Relaxed structures from a DFT study of an adlayer of NH3 on Mo/N-terminated β-Mo2N(001)

They can include metastable forms and reference structures, such as a clean host or a free molecule. Learned potentials proposed many of the starting structures, and made any amorphous part.

A slab (H27Mo72N45), relaxed in rev-vdW-DF2 with the first 72 atoms held:
144
Lattice="12.0037 0 0 -3.0009 9.0027 0 0 0 27.5" pbc="T T F"
Mo 1.511 1.5 6
Mo 7.512 1.5 6
Mo -1.49 4.501 6
Mo 4.511 4.501 6
Mo 1.51 7.502 6
Mo 7.512 7.502 6
N 0.01 0 6.094
N 6.012 0 6.094
N 3.011 3.001 6.094
N 9.013 3.001 6.094
N 0.01 6.002 6.094
N 6.012 6.002 6.094
Mo 4.511 1.5 6.189
Mo 10.513 1.5 6.189
Mo 1.511 4.501 6.189
Mo 7.512 4.501 6.189
Mo -1.49 7.502 6.189
Mo 4.511 7.502 6.189
Mo 3.011 0 7.997
Mo 9.013 0 7.997
Mo 0.01 3.001 7.997
Mo 6.012 3.001 7.997
Mo 3.011 6.002 7.997
Mo 9.013 6.002 7.997
N 1.511 1.5 8.091
N 7.512 1.5 8.091
N -1.49 4.501 8.091
N 4.511 4.501 8.091
N 1.51 7.502 8.091
N 7.512 7.502 8.091
Mo 0.01 0 8.185
Mo 6.012 0 8.185
Mo 3.011 3.001 8.185
Mo 9.013 3.001 8.185
Mo 0.01 6.002 8.185
Mo 6.012 6.002 8.185
Mo 4.511 1.5 9.993
Mo 10.513 1.5 9.993
Mo 1.511 4.501 9.993
Mo 7.512 4.501 9.993
Mo -1.49 7.502 9.993
Mo 4.511 7.502 9.993
N 3.011 0 10.088
N 9.013 0 10.088
N 0.01 3.001 10.088
N 6.012 3.001 10.088
N 3.011 6.002 10.088
N 9.013 6.002 10.088
Mo 1.511 1.5 10.182
Mo 7.512 1.5 10.182
Mo -1.49 4.501 10.182
Mo 4.511 4.501 10.182
Mo 1.51 7.502 10.182
Mo 7.512 7.502 10.182
Mo 0.01 0 11.99
Mo 6.012 0 11.99
Mo 3.011 3.001 11.99
Mo 9.013 3.001 11.99
Mo 0.01 6.002 11.99
Mo 6.012 6.002 11.99
N 4.511 1.5 12.084
N 10.513 1.5 12.084
N 1.511 4.501 12.084
N 7.512 4.501 12.084
N -1.49 7.502 12.084
N 4.511 7.502 12.084
Mo 3.011 0 12.178
Mo 9.013 0 12.178
Mo 0.01 3.001 12.178
Mo 6.012 3.001 12.178
Mo 3.011 6.002 12.178
Mo 9.013 6.002 12.178
N 6.01 0.003 14.021
N 3.013 2.997 14.021
N 9.01 3.004 14.021
N 0.008 6.005 14.021
N 6.014 5.998 14.021
N -2.989 8.999 14.02
Mo 1.511 1.498 14.137
Mo 7.51 1.502 14.136
Mo -1.493 4.503 14.138
Mo 4.512 4.498 14.137
Mo 1.509 7.504 14.137
Mo 7.513 7.5 14.137
Mo 4.509 1.498 14.28
Mo 10.515 1.503 14.279
Mo 1.512 4.504 14.279
Mo 7.51 4.499 14.28
Mo -1.493 7.5 14.28
Mo 4.513 7.505 14.279
Mo 3.013 0.003 15.977
Mo 9.015 0.004 15.964
Mo 0.013 3.004 15.964
Mo 6.015 3.004 15.977
Mo 3.013 6.005 15.964
Mo 9.015 6.005 15.977
Mo 11.995 0.022 16.089
Mo 2.992 3.023 16.089
Mo 9.036 2.985 16.089
Mo 0.032 5.984 16.089
Mo 5.993 6.024 16.089
Mo 3.032 8.985 16.089
N 7.524 1.492 16.249
N 1.522 7.493 16.25
N 1.501 1.512 16.25
N -1.479 4.492 16.251
N 4.502 4.513 16.25
N 7.502 7.514 16.25
N 3.141 0.13 18.23
N 6.143 3.133 18.229
N 9.143 6.134 18.229
N 11.734 0.269 18.375
H 3.856 0.85 18.391
N 9.278 2.721 18.376
N 2.733 3.27 18.376
H 6.86 3.851 18.389
N 0.276 5.722 18.377
N 5.732 6.271 18.375
H -2.142 6.85 18.39
N 3.276 8.723 18.376
H 10.72 0.093 18.532
H -0.119 1.282 18.546
H 9.102 1.707 18.529
H 1.72 3.093 18.535
H 2.882 4.283 18.544
H 0.101 4.708 18.53
H 4.719 6.095 18.532
H 5.882 7.285 18.544
H 3.1 7.71 18.531
H 4.288 8.874 18.549
H 10.29 2.872 18.55
H 1.288 5.873 18.55
H 2.27 0.436 18.677
H 6.455 2.263 18.674
H 5.274 3.443 18.675
H 9.453 5.263 18.674
H 8.274 6.445 18.675
H 0.455 8.263 18.673
H 5.763 0.231 19.114
H 3.247 2.76 19.114
H 8.764 3.23 19.115
H 6.244 5.761 19.114
H -0.238 6.23 19.115
H -2.759 8.76 19.114

A slab (H30Mo72N46), relaxed in rev-vdW-DF2 with the first 72 atoms held:
148
Lattice="12.0037 0 0 -3.0009 9.0027 0 0 0 27.5" pbc="T T F"
Mo 1.511 1.5 6
Mo 7.512 1.5 6
Mo -1.49 4.501 6
Mo 4.511 4.501 6
Mo 1.51 7.502 6
Mo 7.512 7.502 6
N 0.01 0 6.094
N 6.012 0 6.094
N 3.011 3.001 6.094
N 9.013 3.001 6.094
N 0.01 6.002 6.094
N 6.012 6.002 6.094
Mo 4.511 1.5 6.189
Mo 10.513 1.5 6.189
Mo 1.511 4.501 6.189
Mo 7.512 4.501 6.189
Mo -1.49 7.502 6.189
Mo 4.511 7.502 6.189
Mo 3.011 0 7.997
Mo 9.013 0 7.997
Mo 0.01 3.001 7.997
Mo 6.012 3.001 7.997
Mo 3.011 6.002 7.997
Mo 9.013 6.002 7.997
N 1.511 1.5 8.091
N 7.512 1.5 8.091
N -1.49 4.501 8.091
N 4.511 4.501 8.091
N 1.51 7.502 8.091
N 7.512 7.502 8.091
Mo 0.01 0 8.185
Mo 6.012 0 8.185
Mo 3.011 3.001 8.185
Mo 9.013 3.001 8.185
Mo 0.01 6.002 8.185
Mo 6.012 6.002 8.185
Mo 4.511 1.5 9.993
Mo 10.513 1.5 9.993
Mo 1.511 4.501 9.993
Mo 7.512 4.501 9.993
Mo -1.49 7.502 9.993
Mo 4.511 7.502 9.993
N 3.011 0 10.088
N 9.013 0 10.088
N 0.01 3.001 10.088
N 6.012 3.001 10.088
N 3.011 6.002 10.088
N 9.013 6.002 10.088
Mo 1.511 1.5 10.182
Mo 7.512 1.5 10.182
Mo -1.49 4.501 10.182
Mo 4.511 4.501 10.182
Mo 1.51 7.502 10.182
Mo 7.512 7.502 10.182
Mo 0.01 0 11.99
Mo 6.012 0 11.99
Mo 3.011 3.001 11.99
Mo 9.013 3.001 11.99
Mo 0.01 6.002 11.99
Mo 6.012 6.002 11.99
N 4.511 1.5 12.084
N 10.513 1.5 12.084
N 1.511 4.501 12.084
N 7.512 4.501 12.084
N -1.49 7.502 12.084
N 4.511 7.502 12.084
Mo 3.011 0 12.178
Mo 9.013 0 12.178
Mo 0.01 3.001 12.178
Mo 6.012 3.001 12.178
Mo 3.011 6.002 12.178
Mo 9.013 6.002 12.178
N 0.009 0.005 14.022
N 6.008 0.01 14.033
N 3.015 2.99 14.031
N 9.014 2.997 14.022
N 0.01 6.002 14.017
N 6.012 6.002 14.017
Mo -1.484 4.503 14.119
Mo 4.53 4.496 14.129
Mo 1.492 7.505 14.131
Mo 7.504 7.503 14.121
Mo 1.514 1.492 14.174
Mo 7.511 1.51 14.177
Mo 4.512 1.501 14.286
Mo 10.512 1.5 14.278
Mo 1.509 4.505 14.262
Mo 7.512 4.499 14.279
Mo -1.492 7.502 14.28
Mo 4.512 7.498 14.263
Mo 3.014 6.004 15.925
Mo 3.032 0.013 15.997
Mo 9.031 0.002 15.984
Mo -0.01 2.996 15.976
Mo 5.991 2.989 15.996
Mo 9.012 6.002 15.953
Mo 2.986 3.045 16.075
Mo 8.992 3.021 16.086
Mo 0.021 5.994 16.088
Mo 6.002 6.006 16.087
Mo -2.973 8.979 16.082
Mo 3.032 8.962 16.076
N -1.503 4.513 16.232
N 4.506 4.512 16.243
N 1.516 7.49 16.246
N 7.523 7.49 16.234
N 1.515 1.504 16.279
N 7.505 1.497 16.283
H 1.879 4.204 18.077
H 4.001 7.7 18.053
N 9.142 0.111 18.265
H 10.966 2.244 18.285
N -0.182 2.808 18.252
N 3.272 0.359 18.427
H 4.298 0.39 18.39
H 2.946 1.334 18.384
H 6.023 1.677 18.422
H 4.704 2.668 18.367
N 8.793 3.411 18.372
N 2.723 3.706 18.414
H 9.038 4.423 18.434
N 6.178 5.825 18.366
N -0.131 6.138 18.374
N 3.254 8.316 18.434
H -1.721 8.538 18.388
N -2.746 8.572 18.375
H 10.113 0.378 18.453
N 5.728 2.661 18.465
H 7.777 3.365 18.504
H 6.13 4.807 18.486
H 0.002 7.14 18.548
H 8.949 7.583 18.478
H 8.535 0.871 18.59
H 3.402 4.466 18.589
H 0.576 2.253 18.664
H -1.102 5.915 18.659
H 7.126 6.113 18.669
H 2.507 7.652 18.69
H -0.333 3.64 18.835
H 5.947 8.281 18.834
H 0.527 5.648 18.998
H 5.474 6.227 19.005
H 11.964 0.087 19.223
H 9.225 2.936 19.182
H 2.513 3.26 19.325
H 3.588 8.753 19.311
H 5.95 3.013 19.412
H 0.009 8.989 19.356

A slab (H30Mo72N46), relaxed in rev-vdW-DF2 with the first 72 atoms held:
148
Lattice="12.0037 0 0 -3.0009 9.0027 0 0 0 27.5" pbc="T T F"
Mo 1.511 1.5 6
Mo 7.512 1.5 6
Mo -1.49 4.501 6
Mo 4.511 4.501 6
Mo 1.51 7.502 6
Mo 7.512 7.502 6
N 0.01 0 6.094
N 6.012 0 6.094
N 3.011 3.001 6.094
N 9.013 3.001 6.094
N 0.01 6.002 6.094
N 6.012 6.002 6.094
Mo 4.511 1.5 6.189
Mo 10.513 1.5 6.189
Mo 1.511 4.501 6.189
Mo 7.512 4.501 6.189
Mo -1.49 7.502 6.189
Mo 4.511 7.502 6.189
Mo 3.011 0 7.997
Mo 9.013 0 7.997
Mo 0.01 3.001 7.997
Mo 6.012 3.001 7.997
Mo 3.011 6.002 7.997
Mo 9.013 6.002 7.997
N 1.511 1.5 8.091
N 7.512 1.5 8.091
N -1.49 4.501 8.091
N 4.511 4.501 8.091
N 1.51 7.502 8.091
N 7.512 7.502 8.091
Mo 0.01 0 8.185
Mo 6.012 0 8.185
Mo 3.011 3.001 8.185
Mo 9.013 3.001 8.185
Mo 0.01 6.002 8.185
Mo 6.012 6.002 8.185
Mo 4.511 1.5 9.993
Mo 10.513 1.5 9.993
Mo 1.511 4.501 9.993
Mo 7.512 4.501 9.993
Mo -1.49 7.502 9.993
Mo 4.511 7.502 9.993
N 3.011 0 10.088
N 9.013 0 10.088
N 0.01 3.001 10.088
N 6.012 3.001 10.088
N 3.011 6.002 10.088
N 9.013 6.002 10.088
Mo 1.511 1.5 10.182
Mo 7.512 1.5 10.182
Mo -1.49 4.501 10.182
Mo 4.511 4.501 10.182
Mo 1.51 7.502 10.182
Mo 7.512 7.502 10.182
Mo 0.01 0 11.99
Mo 6.012 0 11.99
Mo 3.011 3.001 11.99
Mo 9.013 3.001 11.99
Mo 0.01 6.002 11.99
Mo 6.012 6.002 11.99
N 4.511 1.5 12.084
N 10.513 1.5 12.084
N 1.511 4.501 12.084
N 7.512 4.501 12.084
N -1.49 7.502 12.084
N 4.511 7.502 12.084
Mo 3.011 0 12.178
Mo 9.013 0 12.178
Mo 0.01 3.001 12.178
Mo 6.012 3.001 12.178
Mo 3.011 6.002 12.178
Mo 9.013 6.002 12.178
N 3.013 3.001 14.024
N 9.009 3.008 14.015
N 0.01 6.01 14.018
N 6.007 5.996 14.033
N -2.988 8.999 14.014
N 3.012 9.002 14.023
Mo 1.512 1.498 14.118
Mo 7.515 1.504 14.129
Mo -1.498 4.508 14.12
Mo 7.525 7.503 14.129
Mo 4.509 4.493 14.172
Mo 1.508 7.505 14.163
Mo 4.509 1.504 14.278
Mo 10.511 1.501 14.273
Mo 1.504 4.49 14.275
Mo 7.515 4.505 14.281
Mo -1.489 7.501 14.281
Mo 4.518 7.517 14.276
Mo 0.021 2.996 15.953
Mo 6.026 3.012 15.98
Mo 3.019 6.008 15.98
Mo 9.022 5.993 16
Mo -0.006 9 15.973
Mo 5.98 8.986 15.96
Mo 6.002 0.016 16.09
Mo 11.985 0.018 16.079
Mo 3.003 3.016 16.096
Mo 9.027 2.974 16.08
Mo 0.029 5.967 16.078
Mo 6.021 6.045 16.082
N 1.502 1.512 16.232
N 7.522 1.486 16.244
N -1.476 4.473 16.227
N 7.521 7.519 16.235
N 4.526 4.512 16.275
N 1.508 7.5 16.265
H 3.906 7.063 18.096
H -0.947 7.973 18.14
N -0.256 8.732 18.233
N 6.178 3.268 18.255
H 6.551 4.228 18.261
H 10.024 5.176 18.282
N 9.207 5.795 18.325
N 3.387 6.195 18.317
N 5.928 0.245 18.387
N 11.703 0.267 18.365
N 9.316 2.67 18.358
N 2.732 3.006 18.389
N 0.299 5.57 18.351
H 1.324 5.62 18.352
H 10.682 0.156 18.507
H -0.092 1.272 18.541
H 9.099 1.662 18.503
H 1.72 2.758 18.462
H 10.342 2.772 18.493
H 0.074 4.563 18.491
H 4.092 5.481 18.531
N 6.242 6.56 18.463
H 7.245 6.764 18.452
H 5.807 7.508 18.486
H 5.32 1.049 18.584
H 6.894 0.47 18.692
H 6.851 2.667 18.741
H 2.319 0.484 18.782
H 5.305 3.274 18.801
H 8.481 5.284 18.846
H 0.548 8.366 18.755
H 2.82 3.905 18.878
H 9.468 6.608 18.902
H 3.266 2.327 18.955
H 2.608 8.488 19.002
H 8.863 3.19 19.128
H -2.836 8.729 19.112
H -0.045 6.1 19.169
H 2.83 6.359 19.169
H 6.023 6.096 19.36

A slab (H30Mo72N46), relaxed in rev-vdW-DF2 with the first 72 atoms held:
148
Lattice="12.0037 0 0 -3.0009 9.0027 0 0 0 27.5" pbc="T T F"
Mo 1.511 1.5 6
Mo 7.512 1.5 6
Mo -1.49 4.501 6
Mo 4.511 4.501 6
Mo 1.51 7.502 6
Mo 7.512 7.502 6
N 0.01 0 6.094
N 6.012 0 6.094
N 3.011 3.001 6.094
N 9.013 3.001 6.094
N 0.01 6.002 6.094
N 6.012 6.002 6.094
Mo 4.511 1.5 6.189
Mo 10.513 1.5 6.189
Mo 1.511 4.501 6.189
Mo 7.512 4.501 6.189
Mo -1.49 7.502 6.189
Mo 4.511 7.502 6.189
Mo 3.011 0 7.997
Mo 9.013 0 7.997
Mo 0.01 3.001 7.997
Mo 6.012 3.001 7.997
Mo 3.011 6.002 7.997
Mo 9.013 6.002 7.997
N 1.511 1.5 8.091
N 7.512 1.5 8.091
N -1.49 4.501 8.091
N 4.511 4.501 8.091
N 1.51 7.502 8.091
N 7.512 7.502 8.091
Mo 0.01 0 8.185
Mo 6.012 0 8.185
Mo 3.011 3.001 8.185
Mo 9.013 3.001 8.185
Mo 0.01 6.002 8.185
Mo 6.012 6.002 8.185
Mo 4.511 1.5 9.993
Mo 10.513 1.5 9.993
Mo 1.511 4.501 9.993
Mo 7.512 4.501 9.993
Mo -1.49 7.502 9.993
Mo 4.511 7.502 9.993
N 3.011 0 10.088
N 9.013 0 10.088
N 0.01 3.001 10.088
N 6.012 3.001 10.088
N 3.011 6.002 10.088
N 9.013 6.002 10.088
Mo 1.511 1.5 10.182
Mo 7.512 1.5 10.182
Mo -1.49 4.501 10.182
Mo 4.511 4.501 10.182
Mo 1.51 7.502 10.182
Mo 7.512 7.502 10.182
Mo 0.01 0 11.99
Mo 6.012 0 11.99
Mo 3.011 3.001 11.99
Mo 9.013 3.001 11.99
Mo 0.01 6.002 11.99
Mo 6.012 6.002 11.99
N 4.511 1.5 12.084
N 10.513 1.5 12.084
N 1.511 4.501 12.084
N 7.512 4.501 12.084
N -1.49 7.502 12.084
N 4.511 7.502 12.084
Mo 3.011 0 12.178
Mo 9.013 0 12.178
Mo 0.01 3.001 12.178
Mo 6.012 3.001 12.178
Mo 3.011 6.002 12.178
Mo 9.013 6.002 12.178
N 0.009 0.005 14.021
N 6.008 0.01 14.034
N 3.016 2.99 14.032
N 9.014 2.996 14.022
N 0.01 6.002 14.017
N 6.012 6.002 14.017
Mo -1.484 4.503 14.12
Mo 4.531 4.497 14.131
Mo 1.492 7.505 14.132
Mo 7.504 7.503 14.121
Mo 1.513 1.492 14.173
Mo 7.511 1.51 14.177
Mo 4.513 1.502 14.286
Mo 10.512 1.5 14.278
Mo 1.51 4.505 14.262
Mo 7.512 4.499 14.279
Mo -1.492 7.501 14.279
Mo 4.512 7.499 14.263
Mo 3.014 6.004 15.926
Mo 3.032 0.013 15.996
Mo 9.031 0.002 15.985
Mo -0.01 2.996 15.977
Mo 5.992 2.988 15.995
Mo 9.012 6.002 15.953
Mo 2.987 3.045 16.075
Mo 8.992 3.021 16.086
Mo 0.021 5.994 16.089
Mo 6.001 6.005 16.087
Mo -2.973 8.979 16.082
Mo 3.032 8.962 16.076
N -1.502 4.513 16.232
N 4.506 4.512 16.244
N 1.516 7.491 16.247
N 7.522 7.49 16.233
N 1.515 1.504 16.278
N 7.505 1.497 16.282
H 1.882 4.201 18.069
H 4.003 7.708 18.051
N 9.146 0.109 18.265
H 10.961 2.252 18.289
N -0.182 2.808 18.253
N 3.272 0.36 18.425
H 4.299 0.373 18.4
H 10.118 0.373 18.449
H 2.962 1.339 18.375
H 6.01 1.672 18.408
H 4.704 2.682 18.376
N 8.791 3.412 18.372
N 2.721 3.703 18.419
H 9.042 4.422 18.436
N 6.174 5.822 18.368
N -0.128 6.14 18.375
N 3.255 8.319 18.44
H -1.719 8.525 18.379
N -2.744 8.569 18.375
N 5.728 2.66 18.464
H 7.773 3.372 18.496
H 6.122 4.805 18.49
H 8.944 7.583 18.482
H 8.541 0.868 18.596
H 3.397 4.464 18.606
H 0.01 7.14 18.553
H 0.572 2.247 18.662
H -1.1 5.92 18.663
H 7.121 6.107 18.676
H 2.517 7.648 18.704
H -0.325 3.641 18.838
H 5.952 8.278 18.833
H 0.529 5.645 18.997
H 5.469 6.227 19.004
H -0.027 0.089 19.223
H 9.214 2.934 19.185
H 2.496 3.258 19.328
H 3.595 8.757 19.314
H 5.963 2.996 19.414
H -0.009 8.999 19.352

A slab (H30Mo72N46), relaxed in rev-vdW-DF2 with the first 72 atoms held:
148
Lattice="12.0037 0 0 -3.0009 9.0027 0 0 0 27.5" pbc="T T F"
Mo 1.511 1.5 6
Mo 7.512 1.5 6
Mo -1.49 4.501 6
Mo 4.511 4.501 6
Mo 1.51 7.502 6
Mo 7.512 7.502 6
N 0.01 0 6.094
N 6.012 0 6.094
N 3.011 3.001 6.094
N 9.013 3.001 6.094
N 0.01 6.002 6.094
N 6.012 6.002 6.094
Mo 4.511 1.5 6.189
Mo 10.513 1.5 6.189
Mo 1.511 4.501 6.189
Mo 7.512 4.501 6.189
Mo -1.49 7.502 6.189
Mo 4.511 7.502 6.189
Mo 3.011 0 7.997
Mo 9.013 0 7.997
Mo 0.01 3.001 7.997
Mo 6.012 3.001 7.997
Mo 3.011 6.002 7.997
Mo 9.013 6.002 7.997
N 1.511 1.5 8.091
N 7.512 1.5 8.091
N -1.49 4.501 8.091
N 4.511 4.501 8.091
N 1.51 7.502 8.091
N 7.512 7.502 8.091
Mo 0.01 0 8.185
Mo 6.012 0 8.185
Mo 3.011 3.001 8.185
Mo 9.013 3.001 8.185
Mo 0.01 6.002 8.185
Mo 6.012 6.002 8.185
Mo 4.511 1.5 9.993
Mo 10.513 1.5 9.993
Mo 1.511 4.501 9.993
Mo 7.512 4.501 9.993
Mo -1.49 7.502 9.993
Mo 4.511 7.502 9.993
N 3.011 0 10.088
N 9.013 0 10.088
N 0.01 3.001 10.088
N 6.012 3.001 10.088
N 3.011 6.002 10.088
N 9.013 6.002 10.088
Mo 1.511 1.5 10.182
Mo 7.512 1.5 10.182
Mo -1.49 4.501 10.182
Mo 4.511 4.501 10.182
Mo 1.51 7.502 10.182
Mo 7.512 7.502 10.182
Mo 0.01 0 11.99
Mo 6.012 0 11.99
Mo 3.011 3.001 11.99
Mo 9.013 3.001 11.99
Mo 0.01 6.002 11.99
Mo 6.012 6.002 11.99
N 4.511 1.5 12.084
N 10.513 1.5 12.084
N 1.511 4.501 12.084
N 7.512 4.501 12.084
N -1.49 7.502 12.084
N 4.511 7.502 12.084
Mo 3.011 0 12.178
Mo 9.013 0 12.178
Mo 0.01 3.001 12.178
Mo 6.012 3.001 12.178
Mo 3.011 6.002 12.178
Mo 9.013 6.002 12.178
N 0.013 0.003 14.021
N 6.006 0 14.014
N 3.011 2.994 14.021
N 9.017 3.01 14.037
N 0.011 6.004 14.023
N 6.012 5.997 14.022
Mo 7.492 1.493 14.125
Mo 4.509 4.492 14.131
Mo 1.508 7.501 14.112
Mo 7.511 7.503 14.146
Mo 1.515 1.509 14.167
Mo -1.473 4.514 14.165
Mo 4.509 1.498 14.287
Mo 10.523 1.486 14.263
Mo 1.515 4.503 14.288
Mo 7.505 4.505 14.268
Mo -1.492 7.495 14.284
Mo 4.516 7.503 14.275
Mo 9.048 0.048 15.965
Mo 9.011 2.949 16.041
Mo -0.022 2.974 16.012
Mo 6.012 3.009 15.993
Mo 3.012 6.008 15.961
Mo 8.998 5.978 15.986
Mo 0.026 8.998 15.978
Mo 6.064 0.001 16.079
Mo 3.001 3.033 16.094
Mo 0.021 5.974 16.096
Mo 5.997 6.037 16.087
Mo 9.015 8.96 16.093
N 7.523 1.503 16.249
N 4.511 4.522 16.247
N 1.532 7.492 16.221
N 1.507 1.498 16.268
N 10.492 4.487 16.271
N 7.494 7.514 16.261
H 4.014 0.974 18.148
N 3.358 0.185 18.245
H 10.787 1.944 18.165
N -0.59 2.758 18.335
N 6.169 3.025 18.265
N 8.896 5.808 18.266
H 7.388 0.038 18.441
N 2.865 3.345 18.374
H 8.565 4.839 18.409
N 0.355 5.896 18.376
H 1.373 6.129 18.435
N 5.736 6.322 18.381
N 3.383 8.802 18.357
N -2.768 8.856 18.357
H 7.166 2.822 18.466
H 10.753 3.523 18.534
H 3.005 4.374 18.456
H 4.717 6.183 18.534
H 5.922 7.332 18.494
H -2.117 8.089 18.548
H 0.709 0.718 18.633
H 5.959 3.96 18.625
H 3.283 7.788 18.561
H 0.883 8.393 18.622
H 1.899 3.159 18.672
H 0.279 4.942 18.746
H 8.231 6.452 18.704
H 5.601 2.36 18.811
H 9.795 5.889 18.758
H 2.641 0.451 18.929
H -0.142 6.507 19.047
H 8.406 8.756 18.977
H 5.89 0.308 19.109
H 3.482 2.9 19.072
H 6.233 5.838 19.147
H -0.052 2.587 19.204
H 9.342 0.676 19.675
N 9.908 0.102 20.322
H 6.25 8.486 20.812
H 10.275 0.748 21.032

A slab (H36Mo72N48), relaxed in rev-vdW-DF2 with the first 72 atoms held:
156
Lattice="12.0037 0 0 -3.0009 9.0027 0 0 0 27.5" pbc="T T F"
Mo 1.511 1.5 6
Mo 7.512 1.5 6
Mo -1.49 4.501 6
Mo 4.511 4.501 6
Mo 1.51 7.502 6
Mo 7.512 7.502 6
N 0.01 0 6.094
N 6.012 0 6.094
N 3.011 3.001 6.094
N 9.013 3.001 6.094
N 0.01 6.002 6.094
N 6.012 6.002 6.094
Mo 4.511 1.5 6.189
Mo 10.513 1.5 6.189
Mo 1.511 4.501 6.189
Mo 7.512 4.501 6.189
Mo -1.49 7.502 6.189
Mo 4.511 7.502 6.189
Mo 3.011 0 7.997
Mo 9.013 0 7.997
Mo 0.01 3.001 7.997
Mo 6.012 3.001 7.997
Mo 3.011 6.002 7.997
Mo 9.013 6.002 7.997
N 1.511 1.5 8.091
N 7.512 1.5 8.091
N -1.49 4.501 8.091
N 4.511 4.501 8.091
N 1.51 7.502 8.091
N 7.512 7.502 8.091
Mo 0.01 0 8.185
Mo 6.012 0 8.185
Mo 3.011 3.001 8.185
Mo 9.013 3.001 8.185
Mo 0.01 6.002 8.185
Mo 6.012 6.002 8.185
Mo 4.511 1.5 9.993
Mo 10.513 1.5 9.993
Mo 1.511 4.501 9.993
Mo 7.512 4.501 9.993
Mo -1.49 7.502 9.993
Mo 4.511 7.502 9.993
N 3.011 0 10.088
N 9.013 0 10.088
N 0.01 3.001 10.088
N 6.012 3.001 10.088
N 3.011 6.002 10.088
N 9.013 6.002 10.088
Mo 1.511 1.5 10.182
Mo 7.512 1.5 10.182
Mo -1.49 4.501 10.182
Mo 4.511 4.501 10.182
Mo 1.51 7.502 10.182
Mo 7.512 7.502 10.182
Mo 0.01 0 11.99
Mo 6.012 0 11.99
Mo 3.011 3.001 11.99
Mo 9.013 3.001 11.99
Mo 0.01 6.002 11.99
Mo 6.012 6.002 11.99
N 4.511 1.5 12.084
N 10.513 1.5 12.084
N 1.511 4.501 12.084
N 7.512 4.501 12.084
N -1.49 7.502 12.084
N 4.511 7.502 12.084
Mo 3.011 0 12.178
Mo 9.013 0 12.178
Mo 0.01 3.001 12.178
Mo 6.012 3.001 12.178
Mo 3.011 6.002 12.178
Mo 9.013 6.002 12.178
N 3.011 3.002 14.037
N 9.013 3 14.022
N 0.01 6 14.045
N 6.016 6 14.049
N -2.993 9.001 14.047
N 6.012 0.001 14.051
Mo 1.508 1.5 14.144
Mo 4.51 4.503 14.149
Mo 7.525 1.513 14.162
Mo 10.497 4.492 14.154
Mo 1.514 7.503 14.153
Mo 7.519 7.497 14.155
Mo 4.514 1.504 14.261
Mo 10.504 1.51 14.278
Mo 1.514 4.501 14.261
Mo 7.529 4.491 14.281
Mo -1.497 7.503 14.265
Mo 4.509 7.502 14.259
Mo 2.997 0.002 16.017
Mo 11.992 0.027 16.044
Mo 0.029 3.02 16.013
Mo 3.02 2.992 16.043
Mo 6 2.993 16.017
Mo 0.018 6.023 16.027
Mo 3.016 5.997 16.014
Mo 6.029 5.979 16.033
Mo 9.027 6.022 16.025
Mo 2.994 8.989 16.046
Mo 5.991 8.973 16.012
Mo 9.023 2.989 16.108
N 1.511 1.504 16.276
N 7.5 1.491 16.276
N -1.477 4.517 16.267
N 4.508 4.5 16.284
N 1.508 7.503 16.3
N 7.512 7.504 16.292
N 2.863 0.014 18.29
N 5.756 2.819 18.3
N 0.223 3.121 18.287
N 2.984 5.893 18.269
N 9.136 6.261 18.321
N 5.888 8.91 18.274
H 4.723 2.849 18.405
H 1.234 2.973 18.445
N 9.118 3.08 18.388
H 8.93 7.27 18.417
H 2.941 4.888 18.5
H 8.12 0.526 18.562
H 3.075 0.969 18.619
H 6.053 1.88 18.605
H 9.652 3.936 18.563
H -1.113 8.81 18.55
H 9.766 0.243 18.69
H -0.013 4.047 18.668
H 2.152 6.35 18.656
H 3.814 6.29 18.728
H 5.684 7.981 18.672
H -0.285 2.399 18.814
H 8.19 3.214 18.802
H -1.943 6.099 18.751
H 0.484 8.357 18.773
H 9.587 2.336 18.924
H 6.148 3.529 18.936
H 8.426 5.753 18.866
H 6.128 5.736 18.952
H 2.627 8.549 19.499
N 5.73 6.158 19.811
H 5.228 5.41 20.324
N 2.195 8.11 20.33
H 11.542 0.504 20.367
N -0.305 5.829 20.378
H 0.454 6.529 20.355
H 6.523 6.45 20.394
H 3.454 3.418 20.488
N 10.843 1.232 20.579
H 2.964 7.644 20.828
H 0.078 5.016 20.876
H 1.886 8.885 20.929
H -1.025 6.218 20.998
H 10.11 0.771 21.132
H 11.31 1.89 21.217
N 3.981 3.927 21.213
H 4.503 3.211 21.733
H 3.28 4.3 21.864
